Relaxed point defects in K2SnO2 (P212121)

Each is one defect in a periodic cell, named by the atoms that it adds and removes. Nearby atoms may have rearranged, and its site needn't be the most stable one. Unless it was free, the lattice is the bulk crystal's, which may come from another functional.

One Sn vacancy (K32O32Sn15, charge -2), loosely relaxed in r2SCAN:
79
Lattice="0 10.8011 -7.2263 0 -10.8011 -7.2263 -11.1467 0 -7.2263" pbc="T T T"
O -9.8 1.782 -18.887
O -10.532 -2.33 -18.39
K -9.667 0.039 -17.118
K -9.772 3.566 -17.115
Sn -9.65 -3.496 -16.945
O -4.107 -1.951 -15.587
O -9.659 -2.12 -15.482
Sn -7.018 2.068 -15.466
K -6.919 -1.786 -15.419
O -3.755 2.082 -15.13
O -9.039 2.16 -14.879
O -6.292 3.254 -13.961
K -9.932 -10.556 -13.654
K -9.748 -0.159 -13.597
K -4.194 -0.118 -13.612
Sn -4.137 3.393 -13.508
K -9.738 -3.764 -13.441
K -4.108 -3.625 -13.437
Sn -9.75 3.375 -13.369
K -9.697 7.266 -13.421
O -6.908 -3.5 -13.295
O -6.919 7.455 -13.317
O -4.135 1.994 -12.051
K -7.254 -8.936 -12.009
O -9.821 1.951 -11.954
Sn -6.933 -2.056 -11.891
Sn -1.344 -2.079 -11.788
K -6.938 1.78 -11.843
K -1.226 1.838 -11.778
K -6.894 5.21 -11.785
Sn -6.924 8.783 -11.815
K -6.92 -5.601 -11.665
K -1.447 5.174 -11.73
O -10.451 -2.185 -11.399
O -4.924 -2.106 -11.34
O -4.897 8.649 -11.304
O -2.197 -3.333 -10.357
O -7.681 -3.232 -10.357
O -7.67 7.503 -10.339
O -2.073 7.576 -10.346
K -3.985 0.19 -10.061
K -4.317 -10.565 -9.992
K -9.766 0.086 -10.023
K -4.269 -7.103 -9.915
Sn -9.714 -3.425 -9.897
K -4.117 3.627 -9.907
Sn -4.212 -3.325 -9.811
O -6.902 3.522 -9.782
Sn -4.087 7.462 -9.81
O -1.491 -7.354 -9.666
O -7.007 -7.324 -9.681
K -9.673 3.388 -9.613
O -1.425 3.501 -9.615
O -9.802 -2.093 -8.417
O -4.103 -1.922 -8.388
Sn -6.663 2.003 -8.444
K -1.326 -1.782 -8.243
K -7.088 -1.589 -8.201
O -8.559 1.48 -8.161
Sn -1.354 2.103 -8.183
K -6.827 5.567 -8.165
K -1.354 9.09 -8.172
Sn -1.669 -8.637 -8.111
K -1.546 -5.182 -8.132
K -1.32 5.623 -8.077
K -6.976 -5.224 -8.043
O -3.345 2.204 -7.637
O -6.181 3.314 -6.824
O -0.622 3.345 -6.679
O -1.706 -7.32 -6.582
K -4.217 -0.094 -6.421
K -4.174 -3.588 -6.253
Sn -4.211 3.401 -6.189
O -1.343 -3.434 -6.091
O -1.334 7.383 -6.055
O -4.246 1.99 -4.765
Sn -1.327 -2.039 -4.652
K -1.436 1.797 -4.562
K -1.264 5.205 -4.451

One Sn vacancy (K32O32Sn15, charge -1, atomic moments summing to 0.7 μB), loosely relaxed in r2SCAN:
79
Lattice="0 10.8011 -7.2263 0 -10.8011 -7.2263 -11.1467 0 -7.2263" pbc="T T T"
O -9.845 1.833 -18.922
O -10.528 -2.303 -18.407
K -9.668 0.047 -17.171
K -9.772 3.578 -17.094
Sn -9.661 -3.468 -16.949
O -4.114 -1.988 -15.594
O -9.664 -2.076 -15.499
Sn -6.993 2.093 -15.482
K -6.924 -1.783 -15.424
O -3.724 1.946 -15.162
O -8.966 2.213 -14.834
O -6.158 3.349 -14.004
K -9.9 -10.605 -13.652
K -4.18 -0.276 -13.565
K -9.752 -0.13 -13.607
Sn -4.117 3.193 -13.558
K -9.716 -3.71 -13.444
K -4.118 -3.677 -13.443
K -9.707 7.269 -13.423
O -6.909 -3.484 -13.298
Sn -9.756 3.405 -13.339
O -6.911 7.444 -13.323
K -7.288 -8.903 -12.073
O -4.156 1.928 -12.038
Sn -6.925 -2.058 -11.878
K -6.973 1.804 -11.866
O -9.823 1.968 -11.942
Sn -1.349 -2.08 -11.784
K -1.243 1.84 -11.765
K -6.924 5.249 -11.752
Sn -6.923 8.781 -11.828
K -6.907 -5.59 -11.682
K -1.37 5.223 -11.667
O -10.458 -2.171 -11.387
O -4.909 -2.135 -11.338
O -4.899 8.633 -11.318
O -7.682 -3.237 -10.352
O -2.077 7.575 -10.352
O -2.179 -3.333 -10.336
O -7.681 7.517 -10.345
K -4.339 -10.613 -10.025
K -9.716 0.088 -10.021
K -4.005 0.16 -10.019
K -4.261 -7.134 -9.927
Sn -9.719 -3.41 -9.886
K -4.124 3.607 -9.871
Sn -4.197 -3.344 -9.803
O -6.904 3.513 -9.797
Sn -4.091 7.44 -9.83
O -6.998 -7.318 -9.691
O -1.489 -7.36 -9.612
K -9.662 3.401 -9.61
O -1.431 3.499 -9.619
Sn -6.663 1.992 -8.452
O -9.793 -2.073 -8.409
O -4.109 -1.947 -8.374
K -1.492 -5.111 -8.162
K -1.33 -1.748 -8.233
K -7.072 -1.584 -8.198
Sn -1.342 2.105 -8.183
K -6.844 5.569 -8.17
K -1.353 9.074 -8.176
Sn -1.639 -8.621 -8.068
K -7.032 -5.166 -8.093
O -8.566 1.516 -8.128
K -1.342 5.615 -8.058
O -3.328 2.182 -7.632
O -6.161 3.323 -6.851
O -0.609 3.35 -6.679
O -1.988 -7.231 -6.555
K -4.232 -0.102 -6.413
K -4.172 -3.602 -6.255
Sn -4.201 3.388 -6.193
O -1.341 -3.434 -6.088
O -1.347 7.38 -6.049
O -4.246 1.983 -4.762
Sn -1.329 -2.032 -4.651
K -1.434 1.8 -4.567
K -1.276 5.21 -4.444

One Sn vacancy (K32O32Sn15, charge -3, atomic moments summing to 0.4 μB), loosely relaxed in r2SCAN:
79
Lattice="0 10.8011 -7.2263 0 -10.8011 -7.2263 -11.1467 0 -7.2263" pbc="T T T"
O -9.841 1.654 -18.884
O -10.538 -2.272 -18.432
K -9.77 3.553 -17.231
K -9.647 0.002 -17.093
Sn -9.669 -3.514 -17.012
O -4.113 -1.943 -15.586
O -9.68 -2.148 -15.53
Sn -7.049 2.062 -15.486
K -6.935 -1.813 -15.433
K -6.936 -5.284 -15.309
O -3.811 2.074 -15.148
O -9.072 2.171 -14.906
O -6.334 3.238 -13.973
K -9.928 -10.625 -13.675
K -9.752 -0.144 -13.612
K -4.223 -0.122 -13.613
Sn -4.16 3.399 -13.508
K -9.718 -3.67 -13.414
K -4.111 -3.624 -13.428
Sn -9.744 3.389 -13.378
K -9.7 7.263 -13.428
O -6.843 -3.431 -13.282
O -6.913 7.448 -13.331
K -7.327 -8.895 -12.084
O -4.159 1.989 -12.056
O -9.804 1.964 -11.956
Sn -6.911 -2.017 -11.861
Sn -1.351 -2.067 -11.811
K -6.945 1.786 -11.839
K -1.234 1.834 -11.791
K -6.916 5.219 -11.763
K -1.313 5.186 -11.766
Sn -6.911 8.785 -11.835
K -7.031 -5.571 -11.7
O -10.486 -2.169 -11.334
O -4.901 -2.08 -11.317
O -4.889 8.636 -11.304
O -2.179 -3.322 -10.357
O -7.671 7.523 -10.363
O -7.668 -3.191 -10.327
O -2.092 7.548 -10.324
K -3.941 0.193 -10.065
K -4.345 -10.567 -9.998
K -9.749 0.088 -10.029
K -4.293 -7.086 -9.925
K -4.102 3.641 -9.915
Sn -9.703 -3.416 -9.846
Sn -4.19 -3.314 -9.799
O -6.898 3.512 -9.778
Sn -4.107 7.451 -9.793
O -7.014 -7.335 -9.707
O -1.518 -7.35 -9.649
O -1.407 3.495 -9.625
K -9.653 3.37 -9.498
Sn -6.598 1.976 -8.471
O -9.798 -2.044 -8.389
O -4.087 -1.913 -8.375
K -1.316 -1.786 -8.252
K -7.094 -1.547 -8.187
O -8.469 1.377 -8.155
Sn -1.323 2.102 -8.188
K -1.359 9.085 -8.175
Sn -1.724 -8.64 -8.106
K -6.981 -5.23 -8.055
K -1.383 -5.195 -8.078
K -1.317 5.612 -8.081
O -3.312 2.188 -7.639
O -6.119 3.275 -6.851
O -0.621 3.345 -6.672
O -1.831 -7.333 -6.57
K -4.202 -0.101 -6.412
K -4.164 -3.612 -6.252
Sn -4.174 3.388 -6.189
O -1.395 -3.364 -6.078
O -1.339 7.372 -6.064
O -4.207 1.98 -4.761
Sn -1.352 -2.02 -4.598
K -1.414 1.814 -4.541
K -1.248 5.213 -4.43

One interstitial O atom (K32O33Sn16, charge -2), loosely relaxed in r2SCAN:
81
Lattice="0 10.8011 -7.2263 0 -10.8011 -7.2263 -11.1467 0 -7.2263" pbc="T T T"
O -9.727 1.974 -19.253
O -10.459 -2.135 -18.549
K -9.886 0.252 -17.218
K -9.84 3.697 -17.176
Sn -9.667 -3.334 -17.043
O -4.109 -1.953 -15.571
O -9.651 -1.931 -15.613
K -6.919 -1.701 -15.438
K -6.892 -5.213 -15.322
Sn -7.331 2.187 -15.289
O -9.457 2.091 -15.139
O -3.075 1.852 -14.846
Sn -4.385 3.14 -13.697
O -7.584 3.495 -13.734
K -9.826 -0.114 -13.632
K -9.743 10.636 -13.583
Sn -9.597 -7.472 -13.499
K -9.689 -3.612 -13.486
K -4.155 -0.276 -13.533
Sn -9.822 3.4 -13.498
K -9.676 7.155 -13.452
K -4.107 -3.653 -13.449
O -6.874 -3.434 -13.308
O -6.862 7.413 -13.291
O -3.253 4.556 -12.838
O -4.401 1.875 -12.099
K -1.588 2.099 -12.079
O -9.79 1.996 -12.02
Sn -6.91 -2.048 -11.855
Sn -1.316 -2.011 -11.882
K -7.052 1.767 -11.791
Sn -6.881 8.793 -11.841
K -6.955 -9.037 -11.746
K -6.908 -5.594 -11.681
K -6.921 5.21 -11.738
K -1.239 5.397 -11.564
O -10.423 -2.096 -11.305
O -4.898 -2.142 -11.32
O -4.872 8.712 -11.289
O -7.664 -3.278 -10.356
O -2.118 -3.23 -10.415
O -7.65 7.562 -10.355
O -2.086 7.669 -10.352
K -4.103 3.725 -10.18
K -9.6 0.192 -10.008
K -4.135 0.21 -10.008
K -4.08 -10.605 -9.931
K -4.194 -7.28 -9.829
Sn -4.108 -3.372 -9.837
Sn -9.678 -3.338 -9.815
K -9.739 3.644 -9.847
Sn -4.087 7.479 -9.809
O -1.468 -7.339 -9.731
O -1.423 3.435 -9.713
O -6.95 3.485 -9.677
O -7.104 -7.353 -9.639
Sn -1.2 -8.821 -8.401
O -9.632 -1.958 -8.363
O -4.092 -1.995 -8.382
K -1.33 -1.811 -8.256
Sn -1.516 2.017 -8.286
Sn -6.849 2.06 -8.269
K -6.874 -1.769 -8.211
K -1.314 9.07 -8.205
K -6.908 -5.219 -8.056
K -1.36 5.48 -7.988
K -1.646 -5.433 -7.772
O -3.581 2.169 -7.823
O -8.85 2.044 -7.722
O -0.363 -7.597 -6.969
O -0.873 3.158 -6.734
O -6.225 3.271 -6.703
K -4.139 -0.184 -6.404
Sn -4.188 3.348 -6.239
K -4.064 -3.731 -6.147
O -1.236 -3.321 -6.074
O -1.31 7.4 -6.102
O -4.201 1.937 -4.793
Sn -1.286 -1.943 -4.631
K -1.377 1.769 -4.604
K -1.314 5.237 -4.442

One interstitial O atom (K32O33Sn16, charge -1, atomic moments summing to 0.7 μB), loosely relaxed in r2SCAN:
81
Lattice="0 10.8011 -7.2263 0 -10.8011 -7.2263 -11.1467 0 -7.2263" pbc="T T T"
O -9.805 1.967 -19.227
O -10.463 -2.135 -18.549
K -9.757 0.192 -17.217
K -9.807 3.674 -17.119
Sn -9.695 -3.35 -17.045
O -9.661 -1.95 -15.608
O -4.081 -1.941 -15.577
K -6.899 -1.76 -15.467
Sn -7.06 2.052 -15.494
K -6.946 -5.209 -15.357
O -3.342 1.903 -15.016
O -9.082 2.125 -14.987
O -6.348 3.231 -13.949
K -4.164 -0.261 -13.566
K -9.761 -0.178 -13.601
Sn -4.278 3.258 -13.554
K -9.738 10.63 -13.603
Sn -9.78 -7.446 -13.451
K -9.707 -3.636 -13.463
K -4.12 -3.644 -13.473
Sn -9.795 3.36 -13.47
K -9.673 7.163 -13.467
O -6.882 -3.435 -13.324
O -6.924 7.454 -13.323
O -4.079 4.868 -12.362
O -4.265 1.882 -12.085
O -9.799 1.975 -12.016
Sn -6.917 -2.041 -11.88
Sn -1.321 -2.044 -11.88
K -1.464 1.817 -11.89
K -6.989 -9.02 -11.835
K -7.002 1.768 -11.809
Sn -6.924 8.79 -11.832
K -6.93 -5.572 -11.71
K -6.696 5.26 -11.73
K -1.547 5.259 -11.713
O -10.446 -2.101 -11.314
O -4.903 -2.118 -11.346
O -4.92 8.673 -11.274
O -7.677 -3.263 -10.38
O -2.115 -3.258 -10.396
O -7.69 7.528 -10.367
O -2.098 7.595 -10.358
K -4.142 -10.632 -9.976
K -9.703 0.2 -9.986
K -4.164 0.21 -10.015
K -4.183 3.662 -9.983
Sn -4.127 -3.341 -9.851
K -9.741 3.658 -9.871
K -4.17 -7.208 -9.834
Sn -9.69 -3.341 -9.826
Sn -4.106 7.458 -9.789
O -1.419 -7.352 -9.721
O -7.038 -7.342 -9.701
O -7.009 3.433 -9.691
O -1.416 3.412 -9.7
O -9.655 -1.946 -8.383
O -4.095 -1.935 -8.422
Sn -1.347 -8.79 -8.314
K -6.902 -1.751 -8.24
K -1.335 -1.781 -8.246
Sn -1.436 2.037 -8.248
Sn -6.968 2.059 -8.237
K -1.331 9.062 -8.223
K -1.401 5.57 -8.109
K -1.508 -5.279 -8.007
K -6.882 -5.224 -8.049
O -8.983 2.134 -7.706
O -3.455 2.141 -7.727
O -0.627 -7.564 -6.795
O -0.675 3.265 -6.753
O -6.224 3.298 -6.743
K -4.176 -0.177 -6.381
K -4.12 -3.585 -6.211
Sn -4.204 3.359 -6.225
O -1.263 -3.379 -6.094
O -1.298 7.366 -6.1
O -4.23 1.964 -4.78
Sn -1.314 -2.01 -4.635
K -1.413 1.774 -4.616
K -1.352 5.237 -4.47

One interstitial K atom (K33O32Sn16, charge +1), loosely relaxed in r2SCAN:
81
Lattice="0 10.8011 -7.2263 0 -10.8011 -7.2263 -11.1467 0 -7.2263" pbc="T T T"
K -11.122 0.115 -20.966
O -9.776 1.733 -19.365
O -10.528 -2.145 -18.497
K -9.741 0.128 -17.213
K -9.823 3.587 -17.137
Sn -9.724 -3.372 -17.01
O -9.689 -1.984 -15.567
O -4.148 -1.994 -15.585
Sn -7.06 2.079 -15.461
K -6.966 -1.759 -15.405
K -6.992 -5.181 -15.33
K -7.098 5.581 -15.274
O -3.594 2.148 -15.003
O -9.078 2.171 -14.947
O -6.298 3.313 -13.967
K -4.307 -0.168 -13.615
K -9.814 -0.131 -13.62
Sn -9.85 -7.581 -13.5
Sn -9.839 3.402 -13.456
Sn -4.278 3.367 -13.465
K -9.727 -3.61 -13.388
K -4.181 -3.629 -13.428
K -9.751 7.238 -13.421
O -6.929 -3.423 -13.288
O -6.954 7.52 -13.294
O -9.854 2.016 -12.01
O -4.279 1.975 -12.015
K -7.042 1.786 -11.853
Sn -1.413 -2.077 -11.762
Sn -6.968 -2.038 -11.847
K -6.997 5.237 -11.761
K -6.96 -8.95 -11.749
K -6.993 -5.54 -11.699
K -1.584 1.849 -11.72
K -1.399 5.25 -11.666
Sn -6.857 8.731 -11.687
O -4.847 8.539 -11.292
O -4.971 -2.158 -11.247
O -10.548 -2.106 -11.23
O -7.797 -3.268 -10.376
O -2.139 7.468 -10.353
O -2.137 -3.365 -10.329
O -7.689 7.444 -10.296
K -9.759 0.238 -10.051
K -4.259 -10.675 -10.019
K -4.173 0.16 -9.989
K -4.311 -7.108 -9.896
K -9.832 3.655 -9.872
K -4.238 3.661 -9.866
O -1.563 -7.259 -9.754
Sn -4.136 -3.389 -9.79
Sn -4.134 7.367 -9.762
O -7.097 -7.324 -9.681
Sn -9.758 -3.238 -9.692
O -7.052 3.505 -9.743
O -1.46 3.456 -9.678
Sn -1.64 -8.753 -8.452
O -4.064 -1.982 -8.361
K -6.753 -1.897 -8.379
O -9.665 -1.758 -8.287
Sn -6.979 2.111 -8.33
K -1.472 8.946 -8.301
K -1.342 -1.789 -8.201
Sn -1.463 2.057 -8.231
K -1.395 -5.25 -8.054
K -1.412 5.577 -8.057
O -9.023 2.068 -7.791
O -3.484 2.152 -7.719
O -0.699 -7.862 -6.818
O -6.284 3.28 -6.77
O -0.711 3.29 -6.747
K -8.382 -0.215 -6.545
K -4.126 -0.179 -6.373
K -4.148 -3.657 -6.233
Sn -4.26 3.368 -6.223
O -1.319 -3.455 -6.056
O -1.368 7.441 -6.075
O -4.287 1.969 -4.784
Sn -1.398 -2.069 -4.608
K -1.473 1.779 -4.648
K -1.394 5.226 -4.54

One interstitial Sn atom (K32O32Sn17, charge +2), loosely relaxed in r2SCAN:
81
Lattice="0 10.8011 -7.2263 0 -10.8011 -7.2263 -11.1467 0 -7.2263" pbc="T T T"
O -10.358 -2.289 -18.602
K -9.804 0.133 -17.245
Sn -9.628 -3.411 -17.018
K -9.884 3.605 -17.008
O -9.682 -1.935 -15.664
O -4.069 -1.937 -15.583
Sn -7.082 2.067 -15.462
K -6.857 -5.162 -15.36
K -6.915 -1.711 -15.38
O -3.564 2.184 -14.953
O -9.103 2.077 -14.928
O -6.334 3.337 -13.979
Sn -10.623 -9.656 -13.857
K -9.8 -0.208 -13.607
K -4.225 -0.175 -13.59
Sn -9.733 -7.014 -13.466
K -9.687 -3.502 -13.513
K -9.923 6.755 -13.508
K -8.962 9.433 -13.453
K -4.125 -3.59 -13.448
Sn -9.878 3.267 -13.421
Sn -4.337 3.404 -13.436
O -6.883 -3.422 -13.324
O -7.005 7.534 -13.214
O -9.817 -8.627 -12.184
O -9.934 1.884 -11.972
O -4.364 2.002 -12.003
Sn -6.917 -2.045 -11.872
K -7.087 1.759 -11.857
K -7.017 -9.063 -11.761
Sn -1.248 -2.045 -11.829
K -6.875 -5.522 -11.674
K -1.743 1.828 -11.688
K -7.01 5.213 -11.725
K -1.456 5.286 -11.625
Sn -6.731 8.712 -11.588
O -10.461 -2.165 -11.362
O -4.901 -2.097 -11.314
O -4.716 8.483 -11.31
O -7.676 -3.302 -10.409
O -2.066 -3.244 -10.341
O -1.993 7.529 -10.279
O -7.566 7.408 -10.209
K -9.733 0.01 -10.058
K -4.252 -10.688 -10.023
Sn -9.705 -3.49 -9.957
K -4.248 0.185 -9.966
K -4.393 -7.111 -9.874
Sn -4.09 -3.333 -9.856
K -9.869 3.631 -9.949
K -4.314 3.674 -9.844
O -7.162 -7.344 -9.686
O -1.621 -7.185 -9.737
O -7.111 3.377 -9.657
O -1.551 3.438 -9.677
Sn -3.993 7.396 -9.719
Sn -1.683 -8.693 -8.486
O -9.694 -2.203 -8.436
O -4.097 -1.965 -8.385
K -6.813 -1.848 -8.354
K -1.429 -5.066 -8.17
K -1.36 -1.723 -8.192
Sn -7.074 2.031 -8.2
Sn -1.554 2.056 -8.219
K -1.275 9.092 -8.183
K -7.045 -5.175 -8.084
K -1.48 5.594 -8.101
O -3.592 2.155 -7.714
O -9.159 2.331 -7.644
O -0.542 -7.795 -6.791
O -0.749 3.284 -6.753
O -6.414 3.264 -6.695
K -4.142 -3.661 -6.285
K -4.172 -0.204 -6.35
Sn -4.344 3.366 -6.205
O -1.339 -3.457 -6.064
O -1.342 7.406 -6.078
O -4.331 1.976 -4.763
K -1.525 1.755 -4.668
Sn -1.342 -2.062 -4.612
K -1.559 5.244 -4.549

One interstitial Sn atom (K32O32Sn17, charge +1, atomic moments summing to 0.5 μB), loosely relaxed in r2SCAN:
81
Lattice="0 10.8011 -7.2263 0 -10.8011 -7.2263 -11.1467 0 -7.2263" pbc="T T T"
O -10.383 -2.231 -18.637
K -9.809 0.153 -17.28
Sn -9.65 -3.403 -17.073
K -9.86 3.594 -17.083
O -9.696 -1.943 -15.693
O -4.085 -1.941 -15.573
K -6.947 -5.189 -15.358
K -6.927 -1.72 -15.376
Sn -7.074 2.063 -15.441
O -3.606 2.2 -14.966
O -9.101 2.082 -14.923
Sn -10.525 -9.617 -13.885
O -6.346 3.332 -13.947
K -9.812 -0.21 -13.628
K -4.213 -0.174 -13.585
Sn -9.83 -6.809 -13.48
K -9.696 -3.479 -13.513
K -9.932 6.76 -13.512
K -4.139 -3.611 -13.446
Sn -9.861 3.267 -13.403
Sn -4.339 3.398 -13.425
K -8.962 9.445 -13.444
O -6.877 -3.425 -13.323
O -6.997 7.538 -13.218
O -9.865 -8.644 -12.224
O -9.916 1.87 -11.965
O -4.344 1.989 -11.995
Sn -6.919 -2.061 -11.861
K -7.063 -9 -11.805
Sn -1.28 -2.024 -11.842
K -7.081 1.732 -11.839
K -6.948 -5.558 -11.699
K -1.678 1.835 -11.713
K -7.008 5.205 -11.719
K -1.441 5.288 -11.618
Sn -6.711 8.713 -11.587
O -10.474 -2.188 -11.338
O -4.905 -2.102 -11.301
O -4.7 8.476 -11.303
O -7.684 -3.319 -10.406
O -2.076 -3.251 -10.353
O -2.001 7.528 -10.253
O -7.564 7.425 -10.219
K -4.278 -10.684 -10.015
K -9.745 -0.003 -10.047
K -4.223 0.189 -9.96
K -4.381 -7.094 -9.896
Sn -9.715 -3.517 -9.933
K -9.864 3.657 -9.884
Sn -4.094 -3.341 -9.843
K -4.3 3.651 -9.821
O -7.124 -7.357 -9.666
O -1.626 -7.189 -9.749
O -7.074 3.36 -9.685
O -1.543 3.433 -9.667
Sn -3.998 7.386 -9.703
Sn -1.716 -8.715 -8.502
O -9.683 -2.212 -8.426
O -4.104 -1.965 -8.38
K -6.839 -1.84 -8.356
K -1.364 -1.746 -8.198
Sn -7.087 2.04 -8.195
Sn -1.515 2.046 -8.22
K -1.267 9.116 -8.178
K -7.045 -5.177 -8.083
K -1.355 -5.114 -8.142
K -1.442 5.592 -8.102
O -3.544 2.106 -7.698
O -9.116 2.377 -7.606
O -0.613 -7.853 -6.814
O -6.335 3.28 -6.738
O -0.731 3.274 -6.743
K -4.157 -3.674 -6.288
K -4.172 -0.219 -6.325
Sn -4.301 3.345 -6.212
O -1.377 -3.429 -6.055
O -1.363 7.413 -6.085
O -4.333 1.964 -4.759
Sn -1.351 -2.059 -4.585
K -1.516 1.757 -4.648
K -1.519 5.244 -4.544

O in place of one K atom (K31O33Sn16, charge +1), loosely relaxed in r2SCAN:
80
Lattice="0 10.8011 -7.2263 0 -10.8011 -7.2263 -11.1467 0 -7.2263" pbc="T T T"
O -9.769 1.902 -19.347
O -10.398 -2.17 -18.605
K -9.706 0.149 -17.334
Sn -9.643 -3.393 -17.109
O -9.627 -2.039 -15.639
O -4.1 -1.926 -15.617
K -6.899 -1.802 -15.438
K -6.985 -5.249 -15.312
Sn -6.9 2.262 -15.319
O -10.177 1.687 -15.244
O -3.5 2.155 -14.982
O -6.107 3.475 -13.902
Sn -9.8 3.159 -13.724
K -9.72 10.597 -13.652
Sn -9.794 -7.475 -13.503
K -9.687 -3.684 -13.495
K -4.11 -3.652 -13.494
K -9.746 -0.389 -13.546
K -4.056 -0.192 -13.536
K -9.678 7.192 -13.533
Sn -4.052 3.399 -13.41
O -6.862 -3.488 -13.294
O -6.888 7.403 -13.336
O -9.791 1.988 -12.138
O -4.169 1.991 -11.988
Sn -6.844 -2.047 -11.896
Sn -1.27 -1.996 -11.853
Sn -6.88 8.768 -11.86
K -7.067 -8.997 -11.779
K -6.918 1.777 -11.842
K -1.286 1.844 -11.724
K -6.883 5.257 -11.741
K -7.207 -5.601 -11.634
O -10.426 -2.082 -11.38
O -4.829 -2.104 -11.352
O -4.853 8.679 -11.348
O -7.622 -3.21 -10.366
O -2.045 -3.209 -10.36
O -7.619 7.516 -10.384
O -2.062 7.587 -10.355
K -4.132 -10.605 -9.992
K -9.721 0.203 -10.014
K -4.138 0.188 -9.985
K -4.081 -7.061 -9.894
Sn -9.655 -3.32 -9.89
K -9.781 3.636 -9.924
K -4.318 3.689 -9.886
Sn -4.061 -3.313 -9.843
Sn -4.091 7.475 -9.836
O -1.4 -7.363 -9.712
O -7.04 3.433 -9.738
O -1.622 3.625 -9.694
O -6.724 -7.366 -9.632
O -9.67 -1.944 -8.429
O -4.067 -1.933 -8.387
Sn -1.445 -8.75 -8.258
Sn -7.052 2.014 -8.314
K -1.226 5.932 -8.259
K -6.932 -5.071 -8.194
K -6.89 -1.709 -8.239
K -1.275 -1.711 -8.22
K -1.333 9.158 -8.236
K -1.331 -5.204 -8.083
Sn -1.556 2.633 -8.058
O -0.404 0.959 -7.971
O -9.061 2.108 -7.825
O -3.381 1.978 -7.651
O -6.265 3.194 -6.78
O -0.696 -7.558 -6.747
O -0.701 3.631 -6.568
K -4.086 -3.641 -6.263
K -4.205 -0.266 -6.294
Sn -4.303 3.32 -6.2
O -1.286 -3.397 -6.086
O -1.305 7.451 -6.107
O -4.259 1.967 -4.753
Sn -1.315 -2.004 -4.644
K -1.404 1.768 -4.594
K -1.153 -5.523 -4.467
K -1.365 5.325 -4.455

O in place of one K atom (K31O33Sn16, charge -1), loosely relaxed in r2SCAN:
80
Lattice="0 10.8011 -7.2263 0 -10.8011 -7.2263 -11.1467 0 -7.2263" pbc="T T T"
O -9.779 2 -19.275
O -10.433 -2.131 -18.619
K -9.682 0.206 -17.232
Sn -9.675 -3.357 -17.12
K -9.577 3.619 -17.119
O -10.213 6.049 -16.471
O -9.654 -1.98 -15.658
O -4.101 -1.971 -15.643
K -6.899 -1.802 -15.524
Sn -6.951 1.937 -15.319
K -6.947 -5.34 -15.126
O -3.493 2.142 -14.997
O -8.996 2.111 -14.901
O -6.224 3.299 -13.914
Sn -9.79 -7.479 -13.55
K -9.691 -0.204 -13.61
K -4.168 -0.2 -13.627
K -9.739 7.084 -13.64
K -9.6 -3.684 -13.51
K -4.174 -3.7 -13.474
K -9.701 10.626 -13.522
O -6.878 -3.318 -13.366
Sn -9.797 3.327 -13.43
Sn -4.194 3.348 -13.446
O -6.885 7.357 -13.394
O -9.804 1.927 -11.987
O -4.202 1.933 -12.019
K -6.963 -8.808 -11.924
Sn -1.314 -2.042 -11.889
K -1.388 1.797 -11.874
Sn -6.909 8.751 -11.944
Sn -6.842 -2.047 -11.845
K -6.968 1.736 -11.833
K -6.947 5.214 -11.766
O -10.449 -2.168 -11.395
K -1.049 5.322 -11.447
O -4.898 8.668 -11.375
O -4.834 -2.173 -11.316
O -2.047 -3.256 -10.372
O -7.673 7.541 -10.45
O -2.115 7.597 -10.422
O -7.628 -3.269 -10.322
K -4.25 -10.592 -10.006
K -4.278 -7.11 -9.97
K -4.054 0.153 -10.01
K -9.771 0.348 -9.929
K -4.174 3.605 -9.869
K -9.771 3.675 -9.89
Sn -4.12 7.452 -9.872
Sn -4.055 -3.383 -9.815
Sn -9.551 -3.034 -9.835
O -7.038 3.453 -9.757
O -1.464 -7.367 -9.75
O -1.456 3.363 -9.721
O -6.903 -7.613 -9.621
O -4.042 -1.977 -8.377
O -9.627 -1.757 -8.354
Sn -6.977 1.98 -8.396
Sn -1.495 -8.794 -8.34
K -7.055 -5.291 -8.312
Sn -1.344 1.974 -8.293
K -1.287 -1.797 -8.231
K -6.795 -1.727 -8.227
K -1.349 8.97 -8.235
K -1.328 5.483 -8.07
K -1.396 -5.294 -8.044
O -3.361 1.996 -7.761
O -8.975 2.072 -7.78
O -6.105 3.118 -6.936
O -0.649 -7.643 -6.849
O -0.653 3.184 -6.751
K -4.178 -0.208 -6.374
K -4.121 -3.7 -6.261
Sn -4.137 3.284 -6.319
O -1.267 -3.484 -6.091
O -1.337 7.359 -6.093
O -4.18 1.947 -4.822
Sn -1.342 -2.048 -4.708
K -1.423 1.727 -4.638
K -1.378 5.22 -4.493
